Relaxed structures from a DFT study of As on Al's site at the I1 stacking fault on (0001) in AlN (P63mc)

They can include metastable forms and reference structures, such as a clean host or a free molecule. Learned potentials proposed many of the starting structures, and made any amorphous part.

A guest at one site (Al131AsN132), relaxed in r2SCAN:
264
Lattice="9.3213 -5.3817 0 0 10.7633 0 -1.5536 0.8969 27.4203" pbc="T T T"
N 4.664 -2.693 1.882
N 7.772 -2.693 1.884
N 0.003 -0.001 1.883
N 3.11 -0.002 1.882
N 6.218 -0.002 1.882
N 1.557 2.689 1.883
N 4.664 2.689 1.882
N 7.771 2.689 1.884
N 0.003 5.379 1.883
N 3.11 5.38 1.884
N 6.218 5.38 1.883
N 1.557 8.071 1.882
Al 7.771 -4.486 2.476
Al 3.11 -1.795 2.474
Al 6.217 -1.795 2.474
Al 1.557 0.895 2.475
Al 4.663 0.895 2.474
Al 7.771 0.895 2.475
Al 0.003 3.586 2.476
Al 3.11 3.586 2.475
Al 6.217 3.586 2.475
Al 1.556 6.277 2.475
Al 4.664 6.277 2.475
Al 0.003 8.968 2.475
N 7.767 -4.485 4.371
N 3.107 -1.793 4.37
N 6.214 -1.794 4.37
N 1.553 0.897 4.371
N 4.66 0.897 4.37
N 7.767 0.897 4.371
N 0 3.588 4.371
N 3.107 3.588 4.37
N 6.213 3.588 4.371
N 1.553 6.279 4.371
N 4.66 6.279 4.371
N 0 8.97 4.37
Al 4.659 -2.69 4.962
Al 7.767 -2.69 4.963
Al -0.001 0 4.963
Al 3.107 0 4.963
Al 6.213 0.001 4.962
Al 1.553 2.691 4.963
Al 4.659 2.691 4.963
Al 7.767 2.692 4.962
Al -0.001 5.383 4.963
Al 3.106 5.382 4.962
Al 6.213 5.382 4.963
Al 1.553 8.074 4.963
N 4.655 -2.688 6.858
N 7.763 -2.688 6.859
N -0.004 0.002 6.859
N 3.103 0.002 6.859
N 6.209 0.003 6.858
N 1.55 2.693 6.859
N 4.656 2.692 6.858
N 7.764 2.694 6.857
N -0.004 5.385 6.859
N 3.102 5.383 6.857
N 6.209 5.384 6.859
N 1.55 8.076 6.858
Al 7.763 -4.483 7.449
Al 6.208 -1.79 7.449
Al 7.761 0.901 7.449
Al -0.004 3.591 7.449
Al 6.209 3.589 7.449
Al 1.55 6.283 7.449
Al 4.654 6.282 7.449
Al 3.103 -1.79 7.453
Al 1.55 0.899 7.45
Al 4.655 0.899 7.453
Al 3.103 3.591 7.451
Al -0.004 8.972 7.451
N 6.205 -1.788 9.344
N 1.547 0.901 9.346
N 7.757 0.904 9.343
N -0.006 3.594 9.345
N 3.1 3.592 9.347
N 6.205 3.589 9.343
N 1.548 6.286 9.343
N 4.649 6.285 9.343
N 7.759 6.281 9.345
N -0.007 8.973 9.347
N 3.1 -1.787 9.351
N 4.651 0.9 9.351
Al 4.653 -2.686 9.941
Al 7.758 -2.685 9.931
Al -0.006 0.004 9.937
Al 3.097 0.006 9.946
Al 6.206 0.004 9.941
Al 1.547 2.694 9.937
Al 4.652 2.695 9.941
Al 7.759 2.697 9.939
Al -0.008 5.393 9.929
Al 3.097 5.387 9.939
Al 6.2 5.383 9.929
Al 1.546 8.078 9.941
N 4.652 -2.685 11.838
N 7.756 -2.684 11.823
N -0.009 0.006 11.833
N 3.092 0.009 11.848
N 6.205 0.005 11.838
N 1.544 2.696 11.833
N 4.649 2.694 11.84
N 7.756 2.702 11.837
N -0.011 5.404 11.818
N 3.092 5.386 11.837
N 6.189 5.38 11.818
N 1.545 8.081 11.84
Al 3.101 -1.789 12.431
Al 6.209 -1.791 12.434
Al 1.534 0.908 12.439
Al 4.653 0.9 12.431
Al 7.758 0.907 12.429
Al -0.013 3.612 12.399
Al 3.094 3.593 12.429
Al 6.201 3.596 12.43
Al 1.54 6.287 12.43
Al 4.647 6.282 12.429
Al 7.741 6.278 12.399
Al -0.011 8.978 12.429
N 3.102 -1.787 14.344
N 6.207 -1.79 14.346
N 4.652 0.898 14.344
N 7.756 0.914 14.337
N -0.011 3.64 14.28
N 3.095 3.588 14.346
N 6.199 3.594 14.343
N 1.541 6.288 14.343
N 4.64 6.28 14.337
N 7.717 6.262 14.28
N -0.006 8.98 14.346
N 1.518 0.918 14.372
Al 1.548 -0.891 14.929
Al 3.1 1.796 14.929
Al 6.207 1.804 14.947
Al -0.097 1.85 14.889
Al 1.534 4.488 14.933
Al 4.648 4.491 14.945
Al 7.755 4.5 14.933
Al -0.012 7.184 14.945
Al 3.094 7.177 14.947
Al 4.658 -0.895 14.951
Al 7.76 -0.885 14.952
Al 6.2 7.177 14.952
N -0.445 2.051 16.643
N 3.199 1.787 16.85
N 6.218 1.826 16.849
N 1.536 4.474 16.843
N 4.645 4.479 16.849
N 7.768 4.505 16.843
N -0.003 7.192 16.849
N 3.081 7.156 16.849
N 1.605 9.79 16.85
N 4.661 -0.897 16.854
N 7.713 -0.797 16.85
N 6.101 7.173 16.85
Al 6.221 -1.798 17.425
Al 7.759 0.945 17.449
Al -0.078 3.641 17.409
Al 3.099 3.598 17.448
Al 6.21 3.606 17.439
Al 1.536 6.273 17.439
Al 4.615 6.262 17.449
Al 7.682 6.32 17.409
Al -0.013 8.971 17.448
As 1.536 0.907 17.463
Al 4.722 0.879 17.46
Al 3.153 8.926 17.46
N 7.783 -4.487 19.325
N 6.228 -1.802 19.336
N 0.01 3.576 19.326
N 3.116 3.571 19.346
N 6.227 3.588 19.343
N 1.559 6.268 19.343
N 0.019 8.97 19.346
N 4.693 0.888 19.355
N 7.782 0.903 19.351
N 4.663 6.263 19.351
N 3.131 8.946 19.355
N 1.628 0.854 19.473
Al 4.682 -0.909 19.944
Al 7.778 -0.901 19.926
Al 0.004 1.792 19.938
Al 6.238 1.796 19.946
Al 1.558 4.472 19.931
Al 4.672 4.477 19.94
Al 7.781 4.488 19.931
Al 0.012 7.17 19.94
Al 3.117 7.154 19.946
Al 6.223 7.169 19.926
Al 3.169 1.795 19.982
Al 1.584 9.812 19.982
N 6.228 -3.596 21.829
N 4.675 -0.905 21.842
N 7.782 -0.904 21.829
N 0.015 1.785 21.833
N 6.23 1.789 21.842
N 1.566 4.475 21.832
N 4.673 4.476 21.838
N 7.782 4.479 21.832
N 0.014 7.169 21.838
N 3.119 7.164 21.842
N 3.136 1.793 21.865
N 1.569 9.842 21.865
Al 7.78 -4.492 22.427
Al 6.23 -1.803 22.426
Al 1.571 0.887 22.425
Al 4.684 0.887 22.443
Al 7.782 0.888 22.428
Al 0.012 3.581 22.427
Al 3.121 3.588 22.44
Al 6.228 3.583 22.431
Al 1.564 6.269 22.431
Al 4.676 6.27 22.428
Al 0.007 8.958 22.44
Al 3.127 8.954 22.443
N 7.779 -4.491 24.324
N 3.121 -1.802 24.335
N 6.227 -1.801 24.324
N 1.564 0.891 24.324
N 4.675 0.889 24.335
N 7.779 0.89 24.325
N 0.011 3.581 24.324
N 3.117 3.585 24.333
N 6.225 3.583 24.327
N 1.563 6.272 24.327
N 4.673 6.273 24.325
N 0.007 8.962 24.333
Al 6.225 -3.594 24.918
Al 1.564 -0.903 24.918
Al 4.674 -0.905 24.924
Al 7.778 -0.904 24.918
Al 0.011 1.788 24.917
Al 3.118 1.788 24.918
Al 6.227 1.789 24.921
Al 1.562 4.479 24.921
Al 4.672 4.48 24.921
Al 7.777 4.48 24.921
Al 0.01 7.168 24.921
Al 3.118 7.167 24.921
N 6.221 -3.592 26.814
N 1.561 -0.901 26.815
N 4.669 -0.902 26.818
N 7.775 -0.901 26.814
N 0.007 1.79 26.813
N 3.114 1.79 26.815
N 6.223 1.791 26.816
N 1.559 4.481 26.816
N 4.668 4.481 26.816
N 7.774 4.482 26.816
N 0.007 7.171 26.816
N 3.114 7.17 26.816
Al 3.114 -1.798 27.407
Al 6.222 -1.798 27.409
Al -1.547 0.894 27.408
Al 1.56 0.893 27.406
Al 4.668 0.893 27.407
Al 0.006 3.583 27.408
Al 3.114 3.584 27.407
Al 6.221 3.584 27.409
Al -1.547 6.274 27.408
Al 1.56 6.274 27.409
Al 4.668 6.275 27.408
Al 0.007 8.966 27.407

A guest at one site (Al131AsN132), relaxed in r2SCAN:
264
Lattice="9.3213 -5.3817 0 0 10.7633 0 -1.5536 0.8969 27.4203" pbc="T T T"
Al 7.767 -2.689 0.003
Al 7.769 2.692 0.003
Al 0 5.383 0.002
Al 3.108 5.382 0.003
Al 6.215 5.383 0.002
N 4.659 -2.689 1.885
N 7.768 -2.69 1.897
N 0.002 0.003 1.885
N 3.107 0.001 1.878
N 6.213 0.003 1.885
N 1.553 2.69 1.885
N 4.662 2.69 1.885
N 7.768 2.692 1.897
N 0 5.383 1.896
N 3.107 5.383 1.897
N 6.215 5.383 1.896
N 1.556 8.074 1.885
Al 7.77 -4.485 2.475
Al 3.108 -1.791 2.469
Al 6.212 -1.791 2.47
Al 1.556 0.897 2.469
Al 4.659 0.897 2.469
Al 7.766 0.897 2.475
Al 0.003 3.587 2.475
Al 3.107 3.586 2.47
Al 6.212 3.588 2.475
Al 1.554 6.282 2.475
Al 4.661 6.282 2.475
Al 0.003 8.972 2.47
N 7.769 -4.484 4.374
N 3.108 -1.792 4.369
N 6.214 -1.792 4.37
N 1.555 0.898 4.37
N 4.66 0.897 4.369
N 7.767 0.897 4.373
N 0.002 3.588 4.374
N 3.107 3.588 4.371
N 6.213 3.588 4.373
N 1.554 6.281 4.373
N 4.661 6.281 4.373
N 0.001 8.971 4.371
Al 4.661 -2.689 4.954
Al 7.768 -2.69 4.953
Al 0.001 0.001 4.955
Al 3.108 0.001 4.954
Al 6.214 0.001 4.954
Al 1.555 2.691 4.955
Al 4.66 2.691 4.954
Al 7.768 2.692 4.953
Al 0 5.383 4.955
Al 3.107 5.383 4.953
Al 6.214 5.383 4.955
Al 1.555 8.075 4.954
N 4.661 -2.689 6.853
N 7.768 -2.689 6.853
N 0 0.001 6.855
N 3.108 0.001 6.855
N 6.214 0.001 6.853
N 1.554 2.692 6.855
N 4.661 2.691 6.853
N 7.768 2.692 6.853
N 0 5.383 6.853
N 3.107 5.383 6.853
N 6.214 5.382 6.853
N 1.554 8.074 6.853
Al 7.767 -4.483 7.436
Al 3.108 -1.794 7.437
Al 6.214 -1.793 7.437
Al 1.554 0.898 7.436
Al 4.662 0.898 7.437
Al 7.768 0.898 7.436
Al -0.001 3.59 7.436
Al 3.108 3.59 7.437
Al 6.215 3.589 7.436
Al 1.554 6.28 7.436
Al 4.661 6.28 7.436
Al 0 8.969 7.437
N 7.765 -4.483 9.336
N 3.109 -1.795 9.336
N 6.215 -1.793 9.335
N 1.554 0.898 9.336
N 4.664 0.898 9.336
N 7.768 0.898 9.335
N -0.001 3.591 9.336
N 3.109 3.591 9.336
N 6.214 3.589 9.335
N 1.554 6.28 9.335
N 4.661 6.28 9.335
N -0.001 8.968 9.336
Al 4.664 -2.692 9.921
Al 7.768 -2.689 9.92
Al 3.111 -0.001 9.913
Al 6.218 -0.001 9.921
Al 1.554 2.695 9.912
Al 4.662 2.692 9.92
Al 7.765 2.69 9.92
Al 0 5.386 9.92
Al 3.108 5.386 9.92
Al 6.212 5.381 9.92
Al 1.554 8.073 9.92
Al -0.003 10.763 9.912
N 4.668 -2.693 11.821
N 7.77 -2.691 11.82
N 3.112 -0.002 11.81
N 6.221 -0.003 11.821
N 1.554 2.698 11.81
N 4.659 2.691 11.821
N 7.762 2.689 11.821
N 0.001 5.39 11.821
N 3.107 5.39 11.821
N 6.209 5.379 11.821
N 1.554 8.076 11.821
N -0.004 10.762 11.81
Al 3.115 -1.796 12.396
Al 6.218 -1.795 12.413
Al 1.554 0.898 12.368
Al 4.668 0.893 12.396
Al 7.768 0.898 12.415
Al 0.001 3.597 12.396
Al 3.106 3.597 12.396
Al 6.211 3.587 12.413
Al 1.554 6.284 12.413
Al 4.661 6.28 12.415
Al 7.762 6.275 12.396
Al -0.007 8.967 12.396
N 3.117 -1.795 14.308
N 6.218 -1.795 14.33
N 1.554 0.898 14.275
N 4.668 0.891 14.308
N 7.768 0.898 14.332
N 0.003 3.598 14.307
N 3.105 3.598 14.308
N 6.211 3.587 14.33
N 1.554 6.283 14.33
N 4.661 6.28 14.332
N 7.761 6.273 14.307
N -0.009 8.968 14.308
Al -0.002 1.797 14.848
Al 3.11 1.797 14.848
Al 1.554 9.864 14.848
Al 6.217 -3.588 14.931
Al 4.663 -0.897 14.926
Al 7.77 -0.897 14.931
Al 6.212 1.794 14.931
Al 1.554 4.488 14.926
Al 4.659 4.484 14.931
Al 7.766 4.485 14.926
Al 0 7.179 14.931
Al 3.107 7.179 14.931
N -0.005 1.798 16.738
N 3.113 1.798 16.738
N 1.554 9.862 16.738
N 6.222 -3.587 16.835
N 4.656 -0.893 16.833
N 7.772 -0.902 16.835
N 6.208 1.795 16.835
N 1.554 4.48 16.833
N 4.657 4.48 16.835
N 7.773 4.489 16.832
N 0.004 7.183 16.835
N 3.104 7.183 16.835
Al 3.117 -1.796 17.443
Al 6.213 -1.792 17.441
Al 4.669 0.892 17.443
Al 7.768 0.898 17.435
Al 0.002 3.599 17.443
Al 3.106 3.599 17.443
Al 6.216 3.59 17.441
Al 1.554 6.278 17.441
Al 4.661 6.28 17.435
Al 7.76 6.273 17.443
Al -0.009 8.967 17.443
As 1.554 0.898 17.468
N 7.786 -4.473 19.335
N 3.089 -1.783 19.335
N 6.206 -1.788 19.336
N 4.643 0.909 19.335
N 7.768 0.898 19.327
N 0 3.568 19.335
N 3.108 3.568 19.335
N 6.224 3.594 19.336
N 1.554 6.269 19.336
N 4.661 6.28 19.327
N 0.019 8.981 19.335
Al 6.214 -3.585 19.942
Al 7.766 -0.896 19.942
Al 6.215 1.797 19.942
Al 4.663 4.486 19.942
Al 0.001 7.175 19.942
Al 3.107 7.175 19.942
Al 4.647 -0.888 19.951
Al 1.554 4.47 19.951
Al 7.782 4.494 19.951
N 1.554 0.898 20.122
Al -0.025 1.81 20.077
Al 3.133 1.81 20.077
Al 1.554 9.838 20.077
N 4.657 -0.894 21.846
N 7.759 -0.882 21.835
N 6.231 1.796 21.835
N 1.554 4.481 21.846
N 4.671 4.5 21.835
N 7.772 4.488 21.846
N -0.007 7.161 21.835
N 3.115 7.161 21.835
N 6.198 7.178 21.835
N -0.105 1.856 21.956
N 3.213 1.856 21.956
N 1.554 9.746 21.956
Al 1.554 0.898 22.225
Al 6.216 -1.794 22.437
Al 7.768 0.898 22.441
Al 6.213 3.588 22.437
Al 1.554 6.281 22.437
Al 4.661 6.28 22.441
Al 4.695 0.898 22.482
Al -0.017 3.618 22.482
Al 3.124 3.618 22.482
Al 7.735 6.28 22.482
Al -0.016 8.941 22.482
Al 3.124 8.941 22.482
N 6.221 -1.796 24.336
N 1.554 0.898 24.269
N 7.768 0.898 24.339
N 6.209 3.585 24.336
N 1.554 6.287 24.336
N 4.661 6.28 24.339
N 3.128 -1.805 24.365
N 4.682 0.886 24.365
N 0 3.613 24.365
N 3.108 3.613 24.365
N 7.747 6.268 24.365
N -0.02 8.958 24.365
Al 6.21 -3.585 24.941
Al 1.554 -0.879 24.884
Al 4.671 -0.901 24.945
Al 7.765 -0.892 24.941
Al 0.015 1.786 24.884
Al 3.093 1.786 24.884
Al 6.219 1.796 24.941
Al 1.554 4.497 24.945
Al 4.665 4.489 24.941
Al 7.758 4.48 24.945
Al -0.001 7.172 24.941
Al 3.109 7.172 24.941
N 6.21 -3.583 26.835
N 1.554 -0.894 26.804
N 4.665 -0.898 26.837
N 7.763 -0.894 26.835
N 0.002 1.794 26.804
N 3.106 1.794 26.804
N 6.219 1.798 26.835
N 1.554 4.49 26.837
N 4.666 4.488 26.835
N 7.764 4.484 26.837
N 0.001 7.171 26.835
N 3.107 7.171 26.835
Al 3.102 -1.79 27.403
Al -1.548 0.901 27.403
Al 1.554 0.898 27.392
Al 4.656 0.901 27.403
Al 0 3.583 27.403
Al 3.108 3.583 27.403
Al 0.006 8.973 27.403

A guest at one site (Al131AsN132), relaxed in r2SCAN:
264
Lattice="9.3213 -5.3817 0 0 10.7633 0 -1.5536 0.8969 27.4203" pbc="T T T"
Al 9.312 0.021 -0.002
Al 1.524 2.744 0.032
Al 6.191 5.379 -0.002
Al 9.261 5.381 0.032
N 4.648 -2.684 1.881
N 7.755 -2.683 1.893
N 3.093 0.008 1.884
N 6.202 0.008 1.881
N 1.539 2.715 1.915
N 4.647 2.697 1.884
N 7.756 2.699 1.889
N -0.011 5.393 1.893
N 3.094 5.388 1.889
N 6.199 5.386 1.893
N 1.542 8.082 1.884
N -0.028 10.764 1.915
Al 3.096 -1.787 2.478
Al 6.199 -1.785 2.478
Al 1.536 0.907 2.477
Al 4.649 0.904 2.478
Al 7.754 0.905 2.479
Al -0.019 3.603 2.495
Al 3.101 3.599 2.491
Al 6.201 3.592 2.482
Al 1.543 6.288 2.482
Al 4.647 6.287 2.479
Al 7.746 6.288 2.495
Al -0.013 8.97 2.491
N 7.754 -4.477 4.386
N 3.097 -1.788 4.375
N 6.203 -1.787 4.375
N 1.543 0.903 4.375
N 4.65 0.903 4.375
N 7.756 0.903 4.377
N -0.013 3.596 4.386
N 3.101 3.595 4.384
N 6.204 3.593 4.379
N 1.545 6.285 4.379
N 4.65 6.286 4.377
N -0.009 8.972 4.384
Al 4.651 -2.684 4.969
Al 7.755 -2.683 4.975
Al -0.01 0.006 4.969
Al 3.097 0.006 4.968
Al 6.204 0.006 4.969
Al 1.544 2.697 4.969
Al 4.652 2.695 4.973
Al 7.757 2.695 4.972
Al -0.01 5.39 4.972
Al 3.098 5.389 4.972
Al 6.202 5.387 4.972
Al 1.546 8.078 4.973
N 4.654 -2.686 6.866
N 7.76 -2.686 6.869
N -0.006 0.004 6.866
N 3.101 0.004 6.865
N 6.207 0.004 6.866
N 1.547 2.695 6.866
N 4.655 2.694 6.868
N 7.761 2.695 6.868
N -0.007 5.387 6.868
N 3.101 5.386 6.868
N 6.206 5.385 6.868
N 1.548 8.077 6.868
Al 7.761 -4.481 7.458
Al 3.101 -1.789 7.459
Al 6.207 -1.79 7.46
Al 1.547 0.901 7.458
Al 4.654 0.9 7.459
Al 7.761 0.901 7.46
Al -0.006 3.592 7.458
Al 3.101 3.591 7.458
Al 6.208 3.591 7.46
Al 1.548 6.283 7.46
Al 4.654 6.283 7.46
Al -0.006 8.973 7.458
N 7.765 -4.483 9.354
N 3.104 -1.792 9.355
N 6.211 -1.792 9.355
N 1.551 0.899 9.354
N 4.658 0.899 9.355
N 7.764 0.899 9.355
N -0.003 3.59 9.354
N 3.104 3.59 9.354
N 6.211 3.59 9.355
N 1.551 6.281 9.355
N 4.658 6.281 9.355
N -0.003 8.971 9.354
Al 4.658 -2.689 9.947
Al 7.765 -2.689 9.946
Al -0.002 0.002 9.946
Al 3.104 0.002 9.947
Al 6.211 0.002 9.947
Al 1.551 2.693 9.946
Al 4.658 2.693 9.946
Al 7.765 2.692 9.947
Al -0.003 5.383 9.946
Al 3.105 5.383 9.947
Al 6.212 5.384 9.946
Al 1.551 8.075 9.946
N 4.662 -2.691 11.843
N 7.769 -2.691 11.842
N 0.001 0 11.843
N 3.108 0 11.843
N 6.215 0 11.843
N 1.554 2.691 11.843
N 4.661 2.691 11.842
N 7.769 2.69 11.842
N 0.001 5.381 11.842
N 3.108 5.381 11.842
N 6.216 5.382 11.842
N 1.554 8.072 11.842
Al 7.769 -4.485 12.435
Al 3.108 -1.794 12.434
Al 6.216 -1.795 12.435
Al 1.555 0.897 12.435
Al 4.662 0.897 12.434
Al 7.769 0.896 12.434
Al 0.001 3.587 12.435
Al 3.108 3.588 12.435
Al 6.216 3.587 12.434
Al 1.555 6.278 12.434
Al 4.663 6.278 12.434
Al 0.001 8.969 12.435
N 7.773 -4.486 14.343
N 3.112 -1.797 14.343
N 6.22 -1.797 14.343
N 1.558 0.895 14.344
N 4.666 0.895 14.343
N 7.773 0.893 14.343
N 0.004 3.585 14.343
N 3.112 3.586 14.344
N 6.22 3.586 14.342
N 1.558 6.275 14.342
N 4.667 6.277 14.343
N 0.004 8.967 14.344
Al 6.22 -3.591 14.949
Al 1.559 -0.9 14.947
Al 4.667 -0.9 14.944
Al 7.773 -0.9 14.949
Al 0.005 1.791 14.949
Al 3.112 1.791 14.947
Al 6.221 1.792 14.946
Al 1.557 4.482 14.948
Al 4.667 4.483 14.946
Al 7.772 4.484 14.947
Al 0.005 7.172 14.946
Al 3.112 7.171 14.946
N 6.224 -3.592 16.847
N 1.562 -0.903 16.843
N 4.671 -0.903 16.836
N 7.777 -0.903 16.847
N 0.008 1.79 16.846
N 3.116 1.79 16.843
N 6.226 1.791 16.84
N 1.558 4.48 16.843
N 4.671 4.481 16.84
N 7.774 4.484 16.843
N 0.008 7.169 16.84
N 3.116 7.167 16.84
Al 7.778 -4.488 17.442
Al 3.12 -1.801 17.427
Al 6.222 -1.798 17.437
Al 1.562 0.892 17.434
Al 4.674 0.89 17.427
Al 7.777 0.892 17.436
Al 0.008 3.581 17.442
Al 3.116 3.588 17.428
Al 6.222 3.584 17.435
Al 1.562 6.274 17.435
Al 4.67 6.273 17.436
Al 0.005 8.962 17.428
N 7.783 -4.488 19.345
N 6.224 -1.799 19.333
N 1.569 0.888 19.331
N 4.682 0.887 19.317
N 7.78 0.889 19.332
N 0.011 3.577 19.345
N 3.119 3.593 19.319
N 6.225 3.583 19.333
N 1.564 6.273 19.333
N 4.674 6.272 19.332
N 0.001 8.957 19.319
N 3.127 8.957 19.317
Al 6.223 -3.591 19.926
Al 4.668 -0.901 19.926
Al 7.775 -0.902 19.926
Al 0.021 1.782 19.939
Al 3.135 1.796 19.896
Al 6.227 1.787 19.925
Al 1.567 4.48 19.925
Al 4.672 4.48 19.926
Al 7.779 4.476 19.925
Al 0.01 7.169 19.926
Al 3.12 7.169 19.925
Al 1.566 9.842 19.896
N 6.223 -3.589 21.825
N 4.668 -0.901 21.826
N 7.773 -0.904 21.825
N 3.16 1.812 21.765
N 6.235 1.79 21.819
N 1.563 4.476 21.828
N 4.675 4.48 21.826
N 7.78 4.481 21.828
N 0.011 7.166 21.826
N 3.121 7.16 21.819
N 1.565 9.812 21.765
N 0.038 1.773 21.858
Al 7.775 -4.488 22.397
Al 6.218 -1.796 22.421
Al 1.652 0.84 22.361
Al 4.676 0.895 22.425
Al 7.78 0.895 22.419
Al 0.007 3.584 22.397
Al 3.121 3.574 22.407
Al 6.226 3.58 22.415
Al 1.567 6.273 22.415
Al 4.669 6.269 22.419
Al 0.019 8.965 22.407
Al 3.116 8.958 22.425
N 1.998 0.641 24.117
N 6.214 -1.794 24.325
N 4.774 0.899 24.322
N 7.794 0.917 24.32
N 3.107 3.567 24.316
N 6.23 3.593 24.32
N -0.051 3.668 24.319
N 4.657 6.246 24.32
N 1.557 6.263 24.32
N 7.673 6.283 24.32
N 3.162 8.87 24.322
N 0.018 8.98 24.316
Al 4.655 -0.893 24.898
Al 7.722 -0.852 24.931
As 0.017 1.785 24.928
Al 3.193 1.753 24.882
Al 6.26 1.81 24.921
Al 1.567 4.484 24.919
Al 4.665 4.467 24.911
Al 7.776 4.474 24.919
Al 3.116 7.128 24.921
Al 0.018 7.181 24.911
Al 6.153 7.193 24.931
Al 1.632 9.813 24.882
N 1.545 -0.886 26.798
N 4.648 -0.889 26.809
N 7.745 -0.874 26.826
N 3.093 1.796 26.798
N 6.213 1.809 26.823
N 1.535 4.484 26.817
N 4.649 4.484 26.815
N 7.759 4.501 26.817
N -0.005 7.186 26.815
N 3.093 7.169 26.823
N 6.183 7.185 26.826
N -0.073 1.836 26.94
Al 6.194 -1.782 27.416
Al 1.551 0.899 27.409
Al 4.652 0.904 27.399
Al 3.094 3.585 27.403
Al 6.204 3.596 27.412
Al 1.542 6.284 27.412
Al -0.004 8.982 27.403
Al 3.097 8.974 27.399
